Relaxed structures: amorphous In70Mg17Si13 oxide

A learned potential made each cell by melting and quenching, and DFT then relaxed it at 0 K.

A cell of the glass, with its volume free (In28Mg7O59Si5), relaxed in r2SCAN+rVV10:
99
Lattice="10.7899 0 0 0 10.7899 0 0 0 10.7899" pbc="T T T"
O 6.265 0.535 0.074
O 9.167 10.571 0.124
In 2.247 5.426 0.216
O 4.198 6.128 0.438
Si 5.934 9.786 0.493
O 3.101 0.859 0.831
O 0.79 6.766 0.83
O 0.367 1.71 0.878
Mg 9.281 8.844 1.013
In 8.22 1.363 1.056
In 7.149 4.135 1.23
In 9.964 5.383 1.239
In 4.414 2.287 1.474
O 8.503 7.165 1.611
O 9.062 3.547 1.835
In 1.552 10.621 1.766
O 6.494 2.301 2.066
O 6.064 9.704 2.104
O 1.113 4.029 2.19
O 10.702 9.274 2.271
In 4.536 6.086 2.455
O 3.785 3.987 2.633
O 6.476 5.503 2.586
O 2.714 9.019 2.59
Mg 10.488 2.559 2.798
In 1.161 7.675 3.035
O 8.693 0.922 3.069
Si 2.297 4.36 3.247
O 10.451 6.127 3.21
O 4.233 1.156 3.333
O 2.549 6.02 3.315
In 7.492 7.179 3.399
O 0.867 0.947 3.498
In 4.474 9.786 3.481
O 5.289 7.661 3.725
In 6.687 1.412 3.885
In 10.008 10.306 3.997
O 9.917 3.678 4.519
Si 9.955 5.303 4.499
O 8.52 8.642 4.562
In 2.575 1.416 4.685
O 2.025 3.588 4.657
O 8.451 5.854 4.883
O 0.51 8.763 4.95
O 5.945 10.638 5.04
O 6.524 2.9 5.226
O 3.271 10.202 5.298
In 4.756 7.041 5.623
O 0.134 5.749 5.739
O 9.172 0.305 5.797
Mg 0.445 3.435 5.992
O 2.818 7.092 6.037
In 9.95 7.607 6.142
In 7.456 9.718 6.087
In 7.909 3.97 6.181
O 5.956 5.479 6.187
O 3.805 2.032 6.284
O 0.789 1.428 6.377
Mg 5.084 3.617 6.392
In 2.019 9.005 6.455
O 5.861 8.358 6.73
In 4.689 0.066 6.9
Si 10.058 1.105 6.931
O 9.429 2.634 7.175
In 1.942 5.863 7.426
O 8.475 8.364 7.4
In 7.093 6.74 7.493
O 8.672 5.323 7.602
O 0.673 7.796 7.626
O 1.112 4.039 7.692
O 3.772 4.517 7.796
O 6.812 0.027 7.898
In 2.68 2.65 7.994
O 6.419 3.479 7.952
O 3.29 9.623 8.003
O 9.994 0.143 8.242
O 4.294 1.35 8.752
In 9.259 3.907 9.065
In 8.359 9.748 9.099
In 6.401 1.771 9.152
In 5.22 4.706 9.261
O 6.046 6.615 9.292
O 2.473 6.752 9.321
O 1.338 1.752 9.363
In 0.707 7.963 9.743
Mg 4.309 7.552 9.813
In 3.166 10.686 9.805
O 8.314 2.278 9.948
Mg 10.748 0.474 10.01
O 9.453 8.024 9.969
O 0.202 4.082 10.361
O 1.293 9.841 10.444
O 8.328 5.172 10.54
Mg 7.727 7.01 10.543
O 7.062 8.843 10.58
Si 1.171 2.753 10.682
O 5.582 3.38 10.747
O 4.515 9.269 10.656
O 2.673 3.428 10.76

A cell of the glass, with its volume free (In28Mg7O59Si5), relaxed in r2SCAN+rVV10:
99
Lattice="10.7697 0 0 0 10.7697 0 0 0 10.7697" pbc="T T T"
O 5.624 6.46 0.089
O 2.826 6.733 0.403
O 6.322 9.215 0.636
In 7.445 7.463 0.711
O 10.231 3.47 0.768
O 8.539 5.568 0.795
O 4.858 0.761 1.002
In 2.797 0.035 1.098
Mg 4.159 5.136 1.141
In 5.883 2.607 1.21
In 1.509 2.97 1.346
Si 10.588 8.737 1.284
In 9.001 1.843 1.449
Mg 10.678 5.499 1.673
O 9.033 8.541 1.81
O 0.518 10.106 1.816
O 0.506 7.399 1.943
O 3.809 9.062 1.859
O 4.234 3.407 2.229
O 7.436 3.619 2.339
Si 8.061 5.114 2.342
In 5.838 10.157 2.402
O 7.255 1.056 2.539
In 2.501 7.588 2.543
O 2.108 1.337 2.611
O 7.118 6.385 2.743
O 1.268 4.517 2.833
O 3.892 6.149 2.946
O 9.433 5.11 3.186
O 9.915 1.866 3.422
In 0.513 0.147 3.748
In 3.843 2.035 3.746
O 6.813 8.838 3.732
In 8.722 8.093 3.895
O 4.679 0.128 3.959
Mg 5.537 6.687 4.074
O 1.686 8.739 4.104
Mg 2.824 4.972 4.217
In 7.658 2.147 4.279
In 10.679 3.722 4.292
O 5.728 2.931 4.849
O 9.849 9.704 4.808
O 2.613 3.16 4.856
In 3.237 9.73 5.119
O 4.675 8.084 5.241
O 1.846 0.507 5.256
O 9.63 6.882 5.29
O 6.798 5.475 5.412
O 8.725 3.466 5.536
O 4.365 5.202 5.47
In 6.125 9.681 5.502
O 1.801 6.09 5.721
Si 5.681 4.318 5.757
In 0.68 7.929 5.812
O 7.426 0.709 5.853
O 0.396 3.371 6.298
O 4.651 0.022 6.54
In 8.606 5.462 6.469
In 2.096 2.116 6.588
O 7.537 8.633 6.629
In 3.568 6.836 6.724
In 9.039 10.086 6.762
O 2.567 8.685 6.899
Mg 9.608 2.554 7.029
In 5.921 1.555 7.253
O 5.869 3.657 7.267
Mg 1.33 4.88 7.302
O 10.541 8.793 7.507
O 2.673 3.546 7.934
O 10.223 5.515 7.934
O 1.837 0.607 8.007
O 9.769 0.837 7.991
O 5.088 6.533 8.033
In 3.483 10.158 8.222
In 6.756 7.729 8.308
O 7.404 0.459 8.549
O 7.694 5.561 8.503
O 2.125 6.229 8.611
O 8.765 2.925 8.756
O 4.65 1.264 8.924
In 10.263 7.44 9.003
O 5.253 9.124 8.965
In 5.795 4.911 9.068
Si 8.599 1.36 9.308
In 0.649 0.043 9.541
Mg 3.317 2.708 9.552
O 8.318 7.972 9.627
In 9.346 4.616 9.784
In 5.996 0.079 10.075
Si 1.939 5.798 10.148
O 2.75 9.6 10.121
O 4.971 3.728 10.449
O 0.04 8.881 10.44
O 9.65 0.77 10.468
O 0.302 5.915 10.464
O 1.938 1.546 10.618
O 7.45 1.8 10.647
O 2.408 4.327 10.704
In 4.33 8.163 10.669

A cell of the glass, with its volume free (In28Mg7O59Si5), relaxed in r2SCAN+rVV10:
99
Lattice="10.7354 0 0 0 10.7354 0 0 0 10.7354" pbc="T T T"
Mg 5.132 9.263 0.005
O 9.062 1.134 0.341
O 0.664 5.594 0.364
O 1.201 0.447 0.461
Mg 3.409 6.889 0.506
O 9.169 3.977 0.772
O 6.845 9.827 0.805
In 4.717 3.583 1.022
O 6.524 4.535 0.985
O 3.214 5.08 1.138
O 6.091 1.874 1.297
Si 10.603 4.528 1.296
O 4.942 7.752 1.325
O 1.922 7.927 1.346
O 3.867 10.474 1.324
O 0.889 3.233 1.46
In 8.721 9.201 1.819
In 10.504 1.392 1.876
In 7.134 6.273 1.921
In 2.008 9.916 2.216
In 7.422 3.152 2.447
In 5.821 0.084 2.48
O 8.964 7.099 2.46
O 10.532 9.982 2.604
O 10.637 5.217 2.763
Mg 1.832 6.312 2.763
Si 4.89 7.988 2.937
In 2.357 3.088 3.106
O 4.411 3.392 3.069
O 1.478 1.221 3.158
O 9.195 2.333 3.268
O 7.66 9.951 3.436
O 6.298 7.403 3.51
O 3.7 7.035 3.555
O 4.678 9.443 3.578
O 6.725 4.811 3.652
Si 9.852 6.457 3.735
O 6.397 1.618 3.826
O 0.576 7.215 3.965
O 2.314 4.879 4.133
In 4.524 5.156 4.359
O 2.108 9.696 4.431
In 8.201 0.918 4.644
In 0.026 9.169 4.6
O 9.291 5.306 4.765
Mg 9.835 3.42 4.92
O 9.158 7.839 4.88
O 3.039 2.363 5.102
In 5.049 2.146 5.218
In 1.511 0.976 5.293
In 7.142 8.376 5.296
O 10.081 0.236 5.486
In 3.28 8.272 5.451
O 8.2 2.779 5.803
In 7.418 4.723 5.79
O 0.612 2.829 5.957
O 5.351 4.086 6.031
O 7.251 10.379 6.108
In 2.005 4.513 6.179
O 3.419 6.248 6.223
O 5.268 8.413 6.233
O 0.823 8.55 6.606
O 7.581 6.578 6.709
In 9.737 7.15 6.84
O 0.146 5.31 6.986
O 4.98 1.336 7.094
O 1.661 0.364 7.341
In 8.904 0.084 7.371
O 3.204 8.982 7.531
Si 1.653 9.483 7.691
In 5.47 10.096 7.652
Mg 0.905 2.228 7.848
O 9.061 8.799 7.827
O 2.675 3.579 7.929
In 4.359 6.932 8.036
In 4.796 3.118 8.207
O 8.746 4.31 8.502
Si 10.229 4.979 8.466
O 10.063 1.265 8.599
O 7.363 10.466 8.807
O 5.143 5.139 8.875
O 10.101 6.513 8.997
O 5.613 8.293 9.061
O 0.361 3.767 9.172
O 1.108 9.343 9.207
O 6.632 2.839 9.35
O 2.677 6.632 9.446
In 7.818 8.399 9.437
O 4.797 0.132 9.577
In 7.082 4.939 9.653
Mg 9.312 2.726 9.789
In 2.283 4.557 9.909
Mg 10.423 10.606 10.021
O 3.554 2.788 10.233
In 6.897 0.993 10.329
In 3.06 0.769 10.407
In 0.599 7.605 10.351
O 7.524 6.737 10.623
O 9.597 8.89 10.698

A cell of the glass, with its volume free (In28Mg6O60Si6), relaxed in r2SCAN+rVV10:
100
Lattice="10.9886 0 0 0 10.9886 0 0 0 10.9886" pbc="T T T"
O 0.534 3.812 0.299
O 2.458 5.929 0.385
Si 9.147 7.115 0.485
O 9.394 5.524 0.725
In 4.298 8.678 0.705
In 7.795 9.984 0.778
O 7.719 7.8 0.991
O 1.041 1.004 1.088
In 4.407 5.396 1.136
O 4.058 0.25 1.217
O 10.363 7.892 1.28
O 6.15 3.727 1.399
O 2.34 8.839 1.432
O 6.785 0.675 1.476
O 9.19 2.793 1.532
In 1.286 7.125 1.499
O 9.656 10.613 1.47
In 1.883 2.819 1.665
O 4.967 7.114 1.985
Si 5.394 0.169 2.172
O 3.478 3.95 2.345
In 2.189 10.687 2.378
In 7.338 2.447 2.477
In 10.113 4.506 2.462
O 5.512 9.603 2.566
In 10.143 1.227 2.794
Mg 10.082 9.136 2.88
O 0.584 5.928 3.099
O 0.418 2.953 3.222
In 6.644 7.854 3.158
O 7.481 5.948 3.335
O 5.347 1.177 3.465
O 0.37 10.675 3.523
O 2.726 1.564 3.573
O 8.337 8.985 3.698
O 8.382 1.405 3.947
In 4.396 3.132 4.04
O 6.562 3.591 4.27
O 9.173 4.22 4.3
O 2.901 9.673 4.272
Si 7.663 4.844 4.444
O 0.196 8.174 4.363
Si 0.839 6.711 4.539
O 2.46 6.722 4.791
In 3.905 0.327 5.038
In 1.379 2.379 5.053
O 5.711 7.628 5.075
In 0.93 9.923 5.46
In 7.117 1.661 5.571
O 2.998 3.682 5.57
In 3.773 8.193 5.613
Mg 8.71 9.577 5.55
O 0.345 5.835 5.844
O 5.004 1.907 5.862
O 7.744 5.258 6.022
O 7.093 10.602 6.092
O 10.132 10.795 6.111
O 2.087 0.714 6.198
Mg 9.943 4.472 6.192
O 0.034 2.897 6.469
In 2.376 5.407 6.563
In 7.009 7.19 6.602
O 4.532 10.012 6.582
O 8.965 7.941 6.691
O 2.031 8.944 7.04
Si 6.015 10.21 7.249
O 8.131 2.265 7.31
O 3.837 6.76 7.288
In 10.23 1.326 7.545
In 4.088 2.71 7.643
O 5.578 4.046 7.652
O 6.426 8.793 7.883
In 7.594 4.335 8.038
O 9.64 4.935 8.144
In 10.064 6.991 8.128
In 2.32 10.823 8.178
O 2.789 4.401 8.347
O 5.916 0.382 8.351
O 6.757 6.25 8.49
Mg 4.831 5.569 8.69
O 0.381 0.032 8.799
In 2.866 7.881 8.815
O 1.04 6.726 8.881
O 3.333 1.424 8.983
In 7.594 1.315 9.261
O 9.667 2.062 9.555
O 3.291 9.688 9.709
In 1.484 4.884 9.838
In 6.665 7.882 9.763
O 9.016 7.492 9.889
O 8.568 10.606 9.934
O 4.566 7.18 10.05
Mg 4.656 0.307 10.055
O 7.559 3.754 10.092
O 5.853 1.91 10.349
O 4.887 4.43 10.34
In 10.508 0.399 10.623
Mg 9.493 3.687 10.682
O 5.95 9.609 10.739
Si 6.097 3.439 10.779

A cell of the glass, with its volume free (In28Mg7O59Si5), relaxed in r2SCAN+rVV10:
99
Lattice="10.8031 0 0 0 10.8031 0 0 0 10.8031" pbc="T T T"
O 1.928 8.406 0.248
O 6.111 8.419 0.163
Mg 5.569 10.302 0.193
Si 2.985 9.626 0.343
O 1.504 5.531 0.491
O 1.968 0.065 0.776
In 8.295 8.063 0.78
O 4.759 1.592 0.944
O 9.292 3.805 0.976
In 7.242 4.55 1.216
O 9.878 9.424 1.234
O 4.125 9.606 1.532
O 6.874 0.278 1.581
O 9.602 6.545 1.695
O 3.594 6.669 1.726
O 1.8 2.946 1.929
O 9.989 1.321 1.959
In 2.607 4.831 2.046
In 2.992 1.326 2.146
Si 5.918 1.468 2.152
In 5.295 7.811 2.168
O 6.752 2.814 2.434
In 0.722 9.903 2.405
O 6.379 5.918 2.522
O 7.446 8.521 2.636
In 8.536 10.525 2.788
In 10.42 3.27 2.858
Si 10.64 6.681 2.964
O 0.993 7.842 2.957
O 0.621 5.261 3.211
O 4.901 1.061 3.379
Mg 7.854 6.752 3.528
O 2.263 10.77 3.564
Mg 2.706 7.196 3.714
O 8.825 4.409 3.879
O 10.179 10.126 4.047
O 3.217 5.264 4.057
O 4.372 8.156 4.099
O 9.677 7.033 4.247
O 7.754 0.913 4.462
In 7.455 3.007 4.533
O 0.747 2.838 4.555
In 4.263 10.187 4.621
Mg 5.143 5.564 4.661
O 5.596 3.73 4.899
In 1.302 1.011 5.229
O 6.44 9.6 5.172
In 1.596 4.688 5.28
O 7.016 6.395 5.265
In 10.558 8.626 5.481
O 1.505 7.074 5.682
Si 7.21 0.101 5.792
O 3.398 0.899 5.852
In 8.85 5.425 5.962
In 4.526 2.577 6.116
O 1.224 9.968 6.139
In 6.01 7.875 6.324
O 8.338 3.251 6.443
O 4.469 6.435 6.501
O 6.053 0.979 6.561
O 0.026 4.739 6.696
O 2.899 3.871 6.785
O 4.32 9.229 6.76
O 8.376 10.436 6.809
O 9.572 7.472 6.896
In 2.826 7.886 7.1
O 0.739 1.806 7.224
Mg 10.008 2.983 7.518
In 0.415 6.491 7.801
O 5.384 3.392 7.901
In 4.658 10.793 8.022
In 1.329 0.017 8.115
In 4.145 5.158 8.143
O 8.413 5.361 8.055
In 7.4 3.636 8.393
O 6.581 7.775 8.36
O 1.249 8.753 8.387
In 1.959 3.064 8.538
O 2.369 6.334 8.514
Mg 8.517 7.238 8.593
O 3.131 1.271 8.703
In 8.236 0.042 8.824
O 8.716 2.058 8.99
O 6.157 0.529 9.392
O 0.123 3.474 9.45
O 10.58 0.192 9.575
O 10.242 6.888 9.63
O 8.66 8.988 9.657
O 3.389 3.921 9.783
O 4.736 6.448 9.767
Si 6.129 7.224 9.834
O 3.889 9.764 9.808
In 4.892 2.493 9.851
In 0.034 8.922 10.14
O 6.56 3.623 10.342
O 7.441 6.392 10.461
Mg 2.847 6.675 10.557
In 10.014 1.943 10.714
In 10.44 5.189 10.753

A cell of the glass, with its volume free (In28Mg7O59Si5), relaxed in r2SCAN+rVV10:
99
Lattice="10.8665 0 0 0 10.8665 0 0 0 10.8665" pbc="T T T"
O 2.268 0.648 0.099
O 5.529 0.592 0.087
O 2.666 6.134 0.185
O 10.227 1.995 0.413
O 10.433 5.29 0.515
O 10.141 10.405 0.538
In 9.774 7.261 0.65
In 9.069 3.748 0.848
Mg 1.32 9.874 0.815
In 4.116 7.48 0.924
O 7.858 1.879 0.997
Si 9.192 0.797 1.201
O 7.115 5.089 1.241
O 5.974 8.32 1.197
Si 5.597 4.454 1.297
In 1.456 4.872 1.294
O 0.605 8.195 1.581
O 7.834 10.447 1.578
In 2.453 1.912 1.745
O 4.691 5.634 2.005
In 6.099 0.924 2.211
O 5.562 3.107 2.156
O 8.583 7.4 2.272
O 1.581 10.83 2.593
O 2.981 8.092 2.726
O 9.656 1.057 2.781
O 1.521 3.389 2.765
Si 1.382 7.683 2.91
O 4.029 1.271 2.983
O 9.135 4.135 2.986
In 7.31 8.892 3.01
O 1.119 6.084 3.066
In 7.765 5.762 3.181
O 5.497 9.931 3.482
In 3.369 10.173 3.475
In 10.756 10.441 3.754
In 4.63 5.907 4.1
O 6.856 1.637 4.172
In 8.834 2.402 4.182
O 0.798 8.444 4.216
O 8.937 9.498 4.225
In 5.192 2.885 4.321
In 10.664 4.983 4.363
O 6.436 7.386 4.397
O 3.673 4.158 4.524
O 6.481 4.771 4.578
Mg 1.957 3.296 4.701
O 9.125 6.27 4.902
O 10.766 2.973 4.956
O 3.781 7.232 5.341
In 9.915 8.242 5.517
In 5.142 8.894 5.471
O 3.308 9.965 5.516
O 1.406 5.06 5.737
O 0.135 10.674 5.81
In 7.263 6.265 6.131
O 2.078 1.997 6.219
O 4.787 2.05 6.286
O 8.691 2.022 6.259
O 6.572 10.067 6.329
Mg 10.775 1.633 6.428
In 6.743 1.173 6.533
In 2.241 6.804 6.588
In 1.814 10.05 6.942
O 0.586 8.049 7.003
O 8.554 7.835 7.074
Si 3.409 1.981 7.186
O 5.783 7.606 7.242
In 1.098 4.14 7.61
O 9.996 4.971 7.586
O 7.129 5.006 7.696
Mg 7.192 9.043 7.787
O 3.391 0.538 8.004
In 8.565 3.378 7.965
O 3.233 8.178 8.078
O 10.766 2.531 8.214
O 3.123 3.226 8.214
O 6.992 1.955 8.391
In 9.806 6.787 8.4
O 2.055 5.772 8.466
Si 4.78 7.864 8.504
O 0.822 10.79 8.674
O 5.413 9.263 9.116
O 8.085 10.038 9.177
In 10.053 9.866 9.361
O 4.943 6.662 9.593
Mg 3.364 4.607 9.726
In 6.839 5.577 9.707
Mg 1.992 7.418 9.663
O 0.034 7.958 9.775
In 0.931 1.828 9.861
O 8.029 3.845 9.947
O 8.29 7.094 9.918
In 3.861 10.647 9.888
Mg 6.61 2.289 10.225
O 5.24 4.114 10.593
O 2.915 8.942 10.734
In 6.809 9.642 10.748
O 2.133 3.338 10.842
